Relaxed structures: I4/mcm CuAl2(110) on P42/mnm TiO2(100)

2 cells of CuAl2(110) on 3 of TiO2(100), with [001] along [010]; the film is strained by +4.7% and −4.2% in the plane and +0.0% along its normal. The learned potential PET-MAD placed the film on the substrate, for up to three pairs of terminations. DFT then relaxed up to 6 Å on each side of the interface, with the rest of the substrate held and the rest of the film rigid, and the same atoms of each slab alone.

The interface (24 Al, 12 Cu, 48 O and 24 Ti atoms), relaxed in r2SCAN+rVV10:
108
Lattice="0 4.5875 0 -8.8722 0 0 0 0 44.8" pbc="T T F"
O -5.917 1.715 7.26
O -2.959 1.715 7.26
O -0.002 1.715 7.26
Ti -7.397 2.211 8.235
Ti -4.44 2.211 8.235
Ti -1.482 2.211 8.235
O -8.87 3.413 9.017
O -5.912 3.413 9.017
O -2.955 3.413 9.017
O -7.392 1.005 9.603
O -4.435 1.005 9.603
O -1.478 1.005 9.603
Ti -5.925 4.555 10.477
Ti -2.967 4.555 10.477
Ti -0.01 4.555 10.477
O -7.394 3.74 11.372
O -4.437 3.74 11.372
O -1.479 3.74 11.372
O -5.914 1.45 11.886
O -2.957 1.45 11.886
O 0.001 1.45 11.886
Ti -7.394 2.294 12.79
Ti -4.436 2.294 12.79
Ti -1.479 2.294 12.79
O -5.915 3.192 13.688
O -2.957 3.192 13.688
O 0 3.192 13.688
O -7.394 0.898 14.186
O -4.436 0.898 14.186
O -1.479 0.898 14.186
Ti -5.915 0 15.084
Ti -2.957 0 15.084
Ti 0 0 15.084
O -7.394 3.689 15.982
O -4.436 3.689 15.982
O -1.479 3.689 15.982
O -5.915 1.396 16.48
O -2.957 1.396 16.48
O 0 1.396 16.48
Ti -7.394 2.294 17.378
Ti -4.436 2.294 17.378
Ti -1.479 2.294 17.378
O -5.915 3.192 18.276
O -2.957 3.192 18.276
O 0 3.192 18.276
O -7.394 0.898 18.774
O -4.436 0.898 18.774
O -1.479 0.898 18.774
Ti -5.915 0 19.672
Ti -2.957 0 19.672
Ti 0 0 19.672
O -4.423 3.612 20.54
O -1.497 3.587 20.533
O -7.39 3.671 20.61
O -8.819 1.308 21.144
O -5.976 1.322 21.14
O -2.951 1.111 21.406
Ti -4.536 2.277 21.857
Ti -1.377 2.26 21.854
Ti -7.392 2.465 22.071
O -2.942 3.148 22.837
O -5.749 3.3 22.905
O -0.16 3.299 22.862
Ti -2.978 0.228 23.471
O -4.595 1.104 23.516
O -1.335 1.023 23.614
O -7.459 1.251 23.651
Ti -6.1 0.063 24.101
Ti -8.771 4.465 24.23
O -3.289 4.339 25.318
O -7.259 4.059 25.569
O -0.772 3.408 25.718
Al -2.422 3.153 26.366
Al -4.01 0.92 26.529
Al -8.209 2.952 26.72
Al -6.591 0.752 26.826
Al -5.202 3.155 28.063
Al -0.717 0.82 28.193
Cu -2.917 2.003 28.496
Cu -2.968 4.296 28.66
Cu -7.367 1.952 28.833
Cu -7.452 4.232 28.827
Al -5.119 0.846 29.507
Al -0.804 3.122 29.508
Al -2.171 0.841 30.801
Al -3.78 3.157 30.786
Al -8.31 0.826 30.883
Al -6.498 3.161 30.883
Al -5.189 0.85 32.165
Al -0.753 3.144 32.165
Cu -7.409 1.998 32.934
Cu -2.972 1.998 32.934
Cu -7.408 4.292 32.934
Cu -2.972 4.292 32.934
Al -0.751 0.85 33.67
Al -5.187 3.144 33.67
Al -6.56 0.848 35.021
Al -3.818 0.848 35.02
Al -8.254 3.142 35.02
Al -2.124 3.142 35.021
Al -0.751 0.847 36.381
Al -5.187 3.141 36.381
Cu -7.407 1.992 37.11
Cu -2.968 1.992 37.114
Cu -7.404 4.286 37.114
Cu -2.971 4.286 37.11
Al -5.186 0.845 37.615
Al -0.75 3.138 37.615

The strained slab of I4/mcm CuAl2(110) alone (24 Al and 12 Cu atoms), relaxed in r2SCAN+rVV10:
36
Lattice="0 4.5875 0 -8.8722 0 0 0 0 24" pbc="T T F"
Al -6.699 0.813 6.511
Al -3.899 0.81 6.507
Al -8.335 3.104 6.507
Al -2.263 3.107 6.511
Al -0.859 0.812 7.659
Al -5.295 3.106 7.659
Cu -7.515 1.96 8.647
Cu -3.082 1.96 8.647
Cu -7.518 4.253 8.647
Cu -3.079 4.254 8.647
Al -5.298 0.811 9.306
Al -0.862 3.104 9.306
Al -8.38 0.814 10.724
Al -2.219 0.815 10.724
Al -6.655 3.108 10.724
Al -3.944 3.108 10.724
Al -5.3 0.815 12.043
Al -0.864 3.109 12.043
Cu -7.519 1.963 12.812
Cu -3.083 1.962 12.812
Cu -7.519 4.256 12.812
Cu -3.083 4.256 12.812
Al -0.862 0.815 13.548
Al -5.298 3.109 13.548
Al -6.671 0.812 14.899
Al -3.929 0.813 14.898
Al -8.365 3.107 14.898
Al -2.235 3.106 14.899
Al -0.862 0.812 16.259
Al -5.298 3.106 16.259
Cu -7.518 1.957 16.988
Cu -3.079 1.957 16.992
Cu -7.515 4.251 16.992
Cu -3.082 4.251 16.988
Al -5.298 0.809 17.493
Al -0.861 3.103 17.493

The interface (24 Al, 12 Cu, 48 O and 24 Ti atoms), relaxed in r2SCAN+rVV10:
108
Lattice="0 4.5875 0 -8.8722 0 0 0 0 44.8" pbc="T T F"
O -5.917 1.715 7.043
O -2.959 1.715 7.043
O -0.002 1.715 7.043
Ti -7.397 2.211 8.018
Ti -4.44 2.211 8.018
Ti -1.482 2.211 8.018
O -8.87 3.413 8.8
O -5.912 3.413 8.8
O -2.955 3.413 8.8
O -7.392 1.005 9.387
O -4.435 1.005 9.387
O -1.478 1.005 9.387
Ti -5.925 4.555 10.26
Ti -2.967 4.555 10.26
Ti -0.01 4.555 10.26
O -7.394 3.74 11.155
O -4.437 3.74 11.155
O -1.479 3.74 11.155
O -5.914 1.45 11.669
O -2.957 1.45 11.669
O 0.001 1.45 11.669
Ti -7.394 2.294 12.574
Ti -4.436 2.294 12.574
Ti -1.479 2.294 12.574
O -5.915 3.192 13.472
O -2.957 3.192 13.472
O 0 3.192 13.472
O -7.394 0.898 13.969
O -4.436 0.898 13.969
O -1.479 0.898 13.969
Ti -5.915 0 14.867
Ti -2.957 0 14.867
Ti 0 0 14.867
O -7.394 3.689 15.765
O -4.436 3.689 15.765
O -1.479 3.689 15.765
O -5.915 1.396 16.263
O -2.957 1.396 16.263
O 0 1.396 16.263
Ti -7.394 2.294 17.161
Ti -4.436 2.294 17.161
Ti -1.479 2.294 17.161
O -5.915 3.192 18.059
O -2.957 3.192 18.059
O 0 3.192 18.059
O -7.394 0.898 18.557
O -4.436 0.898 18.557
O -1.479 0.898 18.557
Ti -5.915 0 19.455
Ti -2.957 0 19.455
Ti 0 0 19.455
O -7.398 3.679 20.35
O -4.432 3.679 20.35
O -1.479 3.684 20.398
O -2.912 1.381 20.898
O -0.046 1.381 20.897
O -5.915 1.316 20.962
Ti -7.449 2.288 21.663
Ti -4.38 2.29 21.665
Ti -1.479 2.338 21.816
O -5.915 3.255 22.602
O -8.835 3.288 22.707
O -2.995 3.288 22.709
O -7.493 1.072 23.208
O -4.337 1.071 23.209
O -1.48 1.011 23.442
Ti -5.916 0.127 23.614
Ti -8.856 4.506 24.086
Ti -2.977 4.507 24.09
O -1.477 3.575 24.974
O -7.182 4.144 25.062
O -4.651 4.143 25.063
Al -1.479 2.419 26.399
Al -5.918 4.246 26.404
Cu -8.261 1.11 27.322
Cu -3.568 1.113 27.321
Cu -8.161 3.38 27.489
Cu -3.671 3.382 27.487
Al -5.915 2.037 27.912
Al -1.479 4.574 28.058
Al -7.272 0.031 29.429
Al -4.558 0.032 29.428
Al -2.831 2.294 29.506
Al -0.128 2.292 29.507
Al -5.915 2.344 30.681
Al -1.479 0.029 30.806
Cu -8.109 1.187 31.564
Cu -3.721 1.188 31.564
Cu -8.116 3.485 31.567
Cu -3.715 3.486 31.567
Al -5.915 0.043 32.341
Al -1.479 2.337 32.341
Al -2.834 0.043 33.659
Al -0.125 0.042 33.659
Al -7.27 2.336 33.659
Al -4.561 2.336 33.659
Al -5.914 0.04 35.078
Al -1.478 2.334 35.078
Cu -8.132 1.189 35.737
Cu -3.696 1.189 35.736
Cu -8.132 3.482 35.736
Cu -3.696 3.483 35.737
Al -1.473 0.042 36.724
Al -5.909 2.336 36.724
Al -7.313 0.043 37.873
Al -4.513 0.04 37.877
Al -2.877 2.337 37.873
Al -0.077 2.334 37.877

The strained slab of I4/mcm CuAl2(110) alone (24 Al and 12 Cu atoms), relaxed in r2SCAN+rVV10:
36
Lattice="0 4.5875 0 -8.8722 0 0 0 0 24" pbc="T T F"
Al -5.918 0.054 6.458
Al -1.482 2.347 6.458
Cu -8.136 1.2 7.022
Cu -3.699 1.2 7.022
Cu -8.136 3.494 7.022
Cu -3.7 3.494 7.022
Al -1.481 0.054 7.741
Al -5.918 2.347 7.741
Al -7.281 0.054 9.105
Al -4.554 0.054 9.105
Al -2.845 2.348 9.105
Al -0.118 2.347 9.105
Al -1.482 0.054 10.405
Al -5.918 2.348 10.405
Cu -8.136 1.201 11.192
Cu -3.7 1.201 11.192
Cu -8.136 3.494 11.192
Cu -3.7 3.494 11.192
Al -5.918 0.054 11.96
Al -1.482 2.348 11.96
Al -2.837 0.054 13.277
Al -0.128 0.053 13.277
Al -7.273 2.348 13.277
Al -4.564 2.347 13.277
Al -5.916 0.051 14.696
Al -1.48 2.345 14.696
Cu -8.135 1.2 15.355
Cu -3.698 1.2 15.355
Cu -8.134 3.494 15.355
Cu -3.699 3.494 15.355
Al -1.475 0.053 16.343
Al -5.911 2.347 16.343
Al -7.316 0.054 17.491
Al -4.516 0.051 17.495
Al -2.879 2.348 17.491
Al -0.08 2.345 17.495
